Relaxed crystal structures

RbHoTe2 (R-3m), relaxed in r2SCAN+rVV10:
{"group": "R-3m", "cell": {"a": 4.467, "c": 25.339}, "sites": [["Rb", "3a", 0, 0, 0], ["Ho", "3b", 0, 0, 0.5], ["Te", "6c", 0, 0, 0.2335]]}

HoTe (Fm-3m), relaxed in r2SCAN+rVV10:
{"group": "Fm-3m", "cell": {"a": 6.091}, "sites": [["Ho", "4a", 0, 0, 0], ["Te", "4b", 0.5, 0.5, 0.5]]}
